Relaxed structures: amorphous Si50K26Na18Mg6 oxide

A learned potential made each cell by melting and quenching, and DFT then relaxed it at 0 K.

A cell of the glass, with its volume free (K12Mg3Na8O57Si22), relaxed in r2SCAN+rVV10:
102
Lattice="11.7136 0 0 0 11.7136 0 0 0 11.7136" pbc="T T T"
O 8.797 8.271 0.112
O 11.217 9.266 0.207
O 1.524 11.059 0.157
K 10.203 4.175 0.301
O 9.262 10.967 0.293
O 6.66 2.959 0.728
Mg 6.091 4.824 0.732
Na 3.853 10.148 0.731
O 7.796 5.834 0.784
O 8.935 1.663 0.946
Si 10.098 0.515 1.01
Na 3.922 2.595 1.082
K 2.822 6.236 1.053
O 1.898 8.728 1.152
Si 8.363 7.205 1.32
O 4.485 0.476 1.628
Si 7.674 2.323 1.769
O 7.13 7.982 2.054
O 4.679 4.584 2.179
O 9.735 7.089 2.214
Na 11.609 8.469 2.319
O 10.708 0.137 2.413
O 6.102 10.348 2.36
O 6.957 1.123 2.618
O 11.419 5.017 2.631
Si 5.613 0.178 2.701
O 8.444 3.365 2.757
K 1.691 11.221 3.013
Si 7.038 9.229 3.109
Si 10.463 6.061 3.308
O 8.471 9.713 3.537
Si 4.954 4.868 3.739
Mg 9.959 10.828 3.854
O 6.588 4.747 4.003
O 4.674 6.504 3.989
Si 8.097 4.27 4.051
O 5.083 0.259 4.247
O 9.18 5.473 4.17
O 11.45 9.675 4.239
O 11.336 7.072 4.282
K 1.732 5.215 4.403
O 6.211 8.672 4.391
O 4.093 4.066 4.818
Si 5.364 7.483 5.099
Si 0.015 8.429 5.229
O 9.524 0.243 5.329
O 8.343 3.316 5.358
O 1.653 8.501 5.433
K 8.653 7.884 5.61
Na 10.405 2.302 5.701
Si 5.562 0.49 5.786
O 6.059 2.083 5.942
O 4.169 8.28 5.886
O 6.283 6.698 6.146
O 6.918 11.299 6.055
Na 3.751 2.544 6.357
Si 8.451 0.019 6.465
Si 7.425 2.694 6.543
Si 2.71 7.833 6.482
O 2.5 6.277 6.59
O 11.002 8.334 6.629
O 4.376 0.314 6.816
Na 4.491 5.245 6.891
O 8.284 1.49 7.218
O 11.398 2.719 7.638
O 9.699 4.86 7.57
O 9.011 10.717 7.595
O 7.175 3.802 7.694
K 5.301 9.649 7.798
K 0.309 10.364 7.901
Mg 6.79 6.802 8.01
O 2.616 8.612 7.959
O 7.851 8.4 8.159
Na 1.615 5.666 8.442
Si 10.737 3.875 8.49
Si 8.401 4.499 8.572
O 5.055 6.669 8.738
Si 8.304 9.796 8.783
K 10.354 7.154 8.872
O 3.513 4.452 8.968
K 3.595 0.213 9.318
K 10.043 0.91 9.295
O 7.847 5.782 9.276
O 9.321 3.404 9.412
O 11.676 4.697 9.482
O 1.021 0.595 9.569
Na 1.725 3.108 9.637
Si 2.814 8.419 9.598
O 7.155 10.55 9.563
Si 4.157 5.736 9.712
O 9.674 9.615 9.769
O 2.84 6.828 10.009
O 1.338 8.95 10.162
O 3.956 9.351 10.21
K 6.239 7.952 10.835
Si 1.088 0.804 11.152
O 4.827 5.508 11.159
K 6.722 0.424 11.365
Si 9.708 9.534 11.395
O 2.092 1.951 11.605
O 11.229 1.059 11.686
Si 1.125 9.479 11.697

A cell of the glass, with its volume free (K12Mg2Na8O58Si23), relaxed in r2SCAN+rVV10:
103
Lattice="11.506 0 0 0 11.506 0 0 0 11.506" pbc="T T T"
Na 1.736 0.966 0.067
O 4.634 8.583 0.284
O 7.535 1.75 0.438
O 1.996 8.745 0.357
Si 0.362 8.754 0.524
Si 3.362 9.635 0.517
K 4.664 4.118 0.81
O 0.65 4.499 0.75
Na 2.005 6.431 0.826
O 10.823 1.045 0.867
K 5.398 0.526 0.965
Mg 7.843 5.252 1.138
O 7.889 7.24 1.117
O 9.543 4.43 1.448
O 3.444 2.085 1.617
Na 6.241 8.982 1.898
K 9.101 10.475 1.936
Si 11.031 4.378 1.959
O 11.363 9.104 1.961
O 3.649 10.024 2.064
Si 11.291 1.353 2.341
O 1.327 0.86 2.63
O 11.296 2.952 2.721
O 6.714 4.755 2.66
Si 2.754 1.61 2.936
K 7.854 2.118 3.038
O 2.03 7.067 2.972
O 6.715 10.979 2.977
O 11.363 5.469 3.121
O 10.331 0.695 3.497
O 4.239 4.79 3.632
Si 3.488 10.375 3.646
O 3.607 0.486 3.802
Mg 0.57 8.971 3.751
Si 1.018 6.301 3.93
Si 5.866 4.926 3.963
O 2.494 2.788 4.064
O 2.243 9.719 4.347
K 9.05 7.566 4.438
O 4.851 9.761 4.369
Si 6.293 10.567 4.441
Si 3.093 4.171 4.624
Na 3.61 7.711 4.633
O 10.597 9.835 4.735
O 6.019 6.366 4.751
O 1.852 5.182 4.859
O 0.291 7.313 4.941
Si 10.49 11.418 4.98
O 6.183 3.742 5.1
O 7.467 9.659 5.221
K 0.122 3.039 5.356
O 6.354 0.195 5.671
O 9.013 0.32 5.659
O 0.115 0.56 5.866
O 3.776 3.944 6.072
Si 7.76 10.973 6.268
K 2.57 0.295 6.436
Si 6.211 6.685 6.387
Si 5.342 3.877 6.51
Na 0.5 8.961 6.61
O 4.932 7.707 6.662
O 7.676 7.072 6.772
O 5.809 5.28 7.173
O 2.66 9.046 7.392
O 5.481 2.711 7.607
K 0.578 5.666 7.551
O 1.194 3.035 7.706
Si 3.769 8.008 7.785
O 7.914 10.656 7.804
K 10.167 1.6 7.921
Na 8.691 8.559 7.958
O 3.169 6.503 8.175
O 11.061 7.958 8.53
O 3.323 1.724 8.806
Si 1.642 2.079 8.893
Si 4.597 2.689 8.995
K 8.308 5.189 8.988
O 0.931 0.669 9.082
O 4.55 8.502 9.155
O 4.043 4.19 9.269
K 5.76 11.008 9.301
Na 1.778 10.174 9.359
O 8.204 2.474 9.488
Si 3.277 5.567 9.488
O 10.814 4.41 9.876
O 1.81 5.424 10.126
Si 10.683 8.064 10.055
O 5.569 2.224 10.195
O 9.068 7.844 10.204
O 1.516 2.882 10.374
O 6.58 7.376 10.361
K 9.134 11.472 10.41
Si 5.023 7.704 10.482
Si 0.691 4.28 10.603
O 4.127 6.352 10.649
Si 7.171 2.7 10.697
O 11.147 9.558 10.748
O 3.36 10.837 11.017
O 7.043 4.268 11.146
Na 9.751 2.815 11.277
O 11.444 7.289 11.332
Si 7.806 8.089 11.259
O 7.49 9.636 11.461

A cell of the glass, with its volume free (K10Mg3Na8O54Si21), relaxed in r2SCAN+rVV10:
96
Lattice="11.2706 0 0 0 11.2706 0 0 0 11.2706" pbc="T T T"
O 2.308 0.96 0.087
Na 6.642 0.956 0.245
Si 3.953 0.931 0.301
O 1.746 9.592 0.279
O 4.481 2.5 0.555
O 10.219 5.717 0.65
Si 1.283 11.049 0.651
O 9.004 9.943 0.799
Na 3.278 8.053 1.034
O 0.889 3.912 1.132
O 5.754 4.796 1.062
O 1.452 6.509 1.401
Si 0.303 5.37 1.488
K 10.117 2.284 1.667
Si 5.452 3.297 1.694
O 4.167 0.195 1.764
Na 8.06 4.719 1.756
O 6.847 2.547 1.872
O 6.73 10.638 1.989
Si 8.259 10.13 2.207
O 1.042 11.254 2.256
K 0.168 8.315 2.751
Si 5.27 10.852 2.758
O 4.601 3.564 3.038
Na 2.242 4.072 2.961
O 8.336 8.72 2.978
O 9.086 11.246 3.033
O 4.771 9.307 3.062
O 11.167 5.328 3.184
O 8.759 6.211 3.525
O 2.271 1.999 3.611
Si 1.328 0.754 3.665
O 9.132 3.636 3.804
O 6.332 7.187 3.751
Na 7.513 1.936 3.947
O 5.356 0.522 4.034
Si 7.938 7.504 3.973
Mg 4.11 2.045 4.128
Si 9.815 5.035 4.058
O 11.083 1.171 4.195
Si 5.22 8.288 4.236
Si 9.876 0.084 4.473
O 3.899 7.485 4.707
O 1.899 10.921 4.736
O 10.68 9.962 4.802
O 1.437 8.421 5.22
K 5.043 5.118 5.354
O 5.961 9.145 5.397
O 8.828 0.624 5.513
O 8.22 7.893 5.512
Si 0.894 9.939 5.616
O 10.033 5.35 5.67
O 4.183 2.677 5.938
Si 2.834 7.914 5.915
Na 4.499 10.796 5.969
K 10.448 2.55 6.403
Si 7.046 8.531 6.54
O 2.579 6.437 6.617
O 3.419 9.014 6.877
O 5.912 0.922 7.007
Mg 7.76 0.372 7.112
Si 5.135 2.296 7.138
O 0.685 10.366 7.105
Si 10.489 5.634 7.198
O 6.366 7.355 7.354
O 7.703 9.713 7.379
O 6.201 3.587 7.544
O 0.605 4.692 7.451
O 0.092 7.029 7.458
Na 10.034 9.249 7.529
Si 1.477 6.091 7.783
Na 7.267 5.558 8.067
O 8.755 1.677 8.165
O 9.411 5.444 8.338
O 4.442 2.475 8.69
K 4.261 7.456 8.782
K 2.65 10.639 8.86
Si 5.739 3.372 9.15
O 2.033 6.187 9.24
O 9.817 9.692 9.65
Si 8.532 2.121 9.667
O 5.371 4.822 9.757
O 6.945 2.63 9.936
K 0.81 2.855 10.003
K 7.212 8.749 9.974
O 9.491 3.218 10.32
Mg 9.293 5.142 10.314
K 0.245 7.766 10.449
O 4.755 0.135 10.485
O 8.641 0.745 10.618
O 7.556 5.913 10.684
Si 9.694 10.755 10.783
Si 6 5.765 11.032
K 3.039 4.92 11.216
O 5.122 7.081 11.151
O 11.097 0.218 11.255

A cell of the glass, with its volume free (K12Mg3Na8O57Si22), relaxed in r2SCAN+rVV10:
102
Lattice="11.5625 0 0 0 11.5625 0 0 0 11.5625" pbc="T T T"
O 10.718 5.866 0.012
K 5.861 7.042 0.153
O 8.089 5.957 0.447
Si 0.74 5.763 0.5
O 3.432 8.184 0.556
K 4.994 10.733 0.637
O 8.085 1.777 0.673
O 1.166 4.287 0.821
O 4.607 5.021 1.089
Si 9.468 5.556 1.102
O 8.697 10.765 1.244
Na 6.903 4.153 1.402
Si 8.911 0.813 1.704
O 10.469 1.107 1.706
O 0.77 6.961 1.724
K 4.22 2.327 1.763
O 9.575 4.122 1.767
O 1.798 10.332 1.761
Na 11.147 10.524 1.923
K 7.727 8.147 2.162
Mg 2.476 8.301 2.262
Na 11.466 3.041 2.382
O 9.804 6.639 2.364
Si 4.247 5.427 2.592
O 3.195 6.639 3.003
Si 11.292 6.789 3.001
O 3.947 11.544 3.025
O 8.056 0.8 3.085
Si 2.515 10.829 3.141
O 6.342 2.958 3.174
O 5.749 6.027 3.153
O 3.538 4.197 3.406
O 11.255 8.261 3.713
O 1.486 0.398 3.904
Si 7.333 2.015 3.906
O 0.198 5.59 3.936
Na 9.303 4.803 3.985
O 2.646 9.429 3.984
Mg 2.157 5.349 4.132
O 10.786 10.667 4.327
O 8.752 8.948 4.441
O 8.658 2.746 4.616
Na 4.767 9.938 4.592
Si 6.274 6.225 4.685
Si 10.351 9.157 4.716
Si 0.256 0.236 4.921
O 6.243 7.947 4.9
O 7.77 5.883 5.02
O 11.069 1.69 5.083
K 4.219 2.454 5.051
O 6.551 1.24 5.166
Si 7.501 8.773 5.506
O 5.206 5.462 5.643
Si 9.569 1.969 5.726
O 6.847 10.268 5.696
O 8.917 0.467 5.95
O 2.493 5.3 6.015
Si 7.308 0.208 6.175
K 1.91 8.121 6.18
O 10.656 8.712 6.238
O 0.703 11.268 6.369
Si 3.949 5.335 6.72
O 8.125 8.336 6.925
O 9.537 2.779 7.09
K 0.813 3.532 7.31
O 4.034 6.856 7.403
K 7.295 4.71 7.474
Si 9.638 8.577 7.545
O 6.991 0.487 7.702
O 4.243 4.113 7.7
O 2.708 10.33 7.693
Si 1.453 11.415 7.814
O 9.487 10.107 8.15
O 1.855 1.314 8.224
Mg 8.56 1.598 8.38
K 4.614 1.524 8.637
O 10.092 7.512 8.592
Si 4.926 7.295 8.687
O 4.761 8.961 8.729
Na 6.885 9.908 8.809
O 6.415 6.843 8.857
O 0.437 10.632 8.904
Si 3.399 9.824 9.109
O 10.153 0.934 9.221
Si 10.422 10.951 9.203
O 2.336 8.689 9.715
O 7.68 2.572 9.76
O 4.03 6.737 9.974
Na 8.371 7.015 10.005
Na 0.03 8.156 10.044
O 3.676 11.023 10.073
K 3.84 4.133 10.414
O 7.621 11.526 10.491
O 10.064 10.25 10.666
Si 2.877 7.554 10.784
Si 7.139 1.563 10.891
O 1.586 6.543 10.889
K 10.208 2.946 10.994
O 7.692 8.973 11.076
K 1.52 0.366 11.181
O 5.591 1.666 11.205
Si 8.48 10.328 11.239

A cell of the glass, with its volume free (K12Mg2Na8O58Si23), relaxed in r2SCAN+rVV10:
103
Lattice="11.6725 0 0 0 11.6725 0 0 0 11.6725" pbc="T T T"
Si 4.009 1.833 0.247
O 4.572 3.326 0.223
O 11.202 3.947 0.444
O 9.011 6.682 0.443
Si 6.456 11.572 0.36
Si 9.331 0.537 0.701
O 5.21 0.792 0.808
Si 9.751 3.349 0.847
O 4.162 8.547 0.79
O 6.354 10.038 0.881
O 7.759 0.597 1.066
Si 0.68 5.009 1.087
Na 3.458 5.078 1.069
Si 10.312 7.262 1.091
O 2.777 1.536 1.225
O 10.106 1.786 1.377
O 0.604 9.847 1.449
O 9.863 10.874 1.425
O 11.424 6.249 1.728
Si 5.346 9.115 1.822
O 9.212 4.167 2.117
O 6.276 7.808 2.156
O 1.533 4.388 2.278
O 10.187 8.435 2.292
Si 10.846 9.918 2.284
Na 2.928 11.243 2.288
O 6.816 5.198 2.546
K 5.34 2.84 2.852
O 4.35 6.138 2.888
K 2.362 7.94 2.932
Si 5.887 6.475 3.049
O 4.684 9.875 3.04
Na 1.513 2.3 3.088
Si 8.119 4.459 3.266
K 8.451 0.669 3.783
O 11.051 10.507 3.758
Na 2.738 5.122 3.932
O 7.705 3.133 4.031
O 1.655 0.265 4.084
O 8.756 5.583 4.288
O 6.384 6.776 4.589
Si 0.793 10.747 4.694
K 10.887 7.501 4.822
O 1.515 9.35 4.884
O 4.438 3.726 5.14
O 1.74 3.594 5.35
Si 7.765 6.299 5.437
K 4.146 11.466 5.429
O 1.397 6.298 5.71
K 6.586 9.285 5.713
O 6.701 0.692 5.776
Na 6.425 3.053 5.996
Si 3.247 3.281 6.082
O 8.514 7.555 6.059
K 9.347 3.578 6.198
O 0.103 11.155 6.171
O 9.255 0.462 6.312
Si 1.457 4.89 6.39
Na 5.018 5.823 6.382
O 7.292 5.205 6.514
O 3.283 1.851 6.751
Si 10.713 0.35 6.993
Si 7.706 0.647 7.003
O 11.458 1.83 7.072
O 2.923 4.577 7.167
K 2.389 8.5 7.217
O 0.176 4.494 7.342
O 5.083 7.832 7.441
Mg 1.8 1.211 7.741
O 7.461 10.953 7.902
O 7.815 1.915 7.987
Na 7.942 6.791 8.125
Si 11.598 3.089 8.207
O 10.572 11.497 8.503
O 4.973 11.38 8.589
O 2.352 11.339 8.678
O 10.228 3.309 8.949
O 1.241 2.645 8.974
Si 5.409 7.811 9.003
Si 6.395 10.756 9.099
O 6.225 9.205 9.469
Mg 8.792 2.244 9.64
O 6.303 6.651 9.628
Si 3.653 11.575 9.554
K 3.215 4.286 9.76
O 3.953 7.943 9.824
O 9.149 9.597 9.941
Si 10.154 10.773 9.905
K 11.01 5.763 9.994
O 3.682 1.334 10.349
O 6.781 11.599 10.446
O 11.624 10.502 10.632
O 9.621 0.496 10.755
O 3.842 10.476 10.764
Si 3.514 8.913 11.025
Na 7.733 8.318 11.14
O 1.914 8.764 11.111
K 0.79 1.522 11.253
O 8.7 3.167 11.337
K 6.852 5.026 11.537
O 1.551 5.477 11.504
O 11.134 8.06 11.548
Si 0.483 9.288 11.557

A cell of the glass, with its volume free (K12Mg3Na8O57Si22), relaxed in r2SCAN+rVV10:
102
Lattice="11.5795 0 0 0 11.5795 0 0 0 11.5795" pbc="T T T"
Si 6.416 2.246 0.133
Na 6.096 5.493 0.179
O 7.422 7.562 0.214
K 4.377 8.215 0.71
O 5.915 0.962 0.89
O 9.903 8.304 0.989
Na 1.466 5.26 1.076
Na 0.49 9.102 1.11
O 6.809 3.452 1.2
O 11.331 3.601 1.217
Si 8.34 8.479 1.236
K 3.496 2.519 1.332
O 7.793 9.997 1.274
O 11.164 11.202 1.509
O 2.211 7.236 1.693
Na 9.114 0.248 1.944
Mg 6.339 11.038 2.004
O 1.945 0.768 2.118
O 9.056 2.79 2.35
O 5.623 6.273 2.376
Si 0.471 0.422 2.558
Si 10.643 3.164 2.617
Si 7.653 3.567 2.582
O 7.964 7.74 2.712
O 4.842 10.078 2.713
O 2.434 4.214 2.945
O 7.951 5.11 2.941
O 11.233 1.775 3.14
Si 7.023 6.475 3.158
Si 2.13 7.631 3.195
K 10.482 6.932 3.253
O 1.102 8.889 3.411
O 7.405 0.237 3.478
O 10.778 4.375 3.643
O 6.839 2.853 3.816
O 3.608 8.076 3.933
Si 4.131 9.675 4.057
O 0.383 11.288 4.105
Mg 4.743 6.355 4.188
O 1.537 6.475 4.162
Si 2.218 4.946 4.333
K 2.803 1.774 4.418
Si 6.93 1.359 4.497
Si 1.221 10.013 4.61
O 2.804 10.48 4.555
O 6.625 6.656 4.719
K 7.758 9.337 4.797
O 5.458 0.936 5.142
O 3.572 5.236 5.189
Na 10.468 1.072 5.255
Si 11.045 4.461 5.333
O 5.148 9.852 5.35
O 1.131 4.263 5.353
O 10.548 5.93 5.739
O 7.932 1.491 5.787
O 10.356 3.197 6
O 0.757 9.406 6
K 7.991 4.512 6.134
Si 5.332 11.255 6.197
Na 0.992 6.94 6.456
O 9.375 10.918 6.487
Si 8.199 0.288 6.91
O 2.52 2.012 6.878
O 6.745 11.076 6.982
Na 2.719 4.155 7.116
O 4.132 11.442 7.223
K 9.822 8.303 7.338
Mg 1.173 9.931 7.796
Si 3.014 0.928 7.895
K 4.199 6.649 8.032
K 0.094 2.446 8.103
O 1.139 5.372 8.077
O 8.473 1.061 8.338
O 2.282 8.391 8.436
O 6.251 2.469 8.499
O 1.856 11.57 8.48
O 4.239 4.245 8.722
O 8.583 3.689 8.789
Si 7.751 2.309 9.08
O 3.856 1.568 9.19
Si 4.822 2.904 9.243
O 10.275 5.801 9.161
O 0.026 9.244 9.303
Si 0.368 5.604 9.409
O 8.299 8.521 9.434
K 4.335 9.934 9.49
Si 8.984 4.973 9.74
Si 1.397 8.448 9.811
O 7.693 5.921 9.859
O 5.668 7.666 9.882
Si 7.235 7.571 10.127
O 0.825 6.922 10.281
Na 10.2 7.83 10.443
K 9.55 10.944 10.399
O 0.45 4.348 10.483
O 10.802 1.96 10.649
O 7.657 1.967 10.676
O 5.251 3.024 10.859
O 2.138 9.178 11.018
K 1.333 0.196 11.057
O 9.478 4.327 11.147
Si 10.87 3.414 11.226
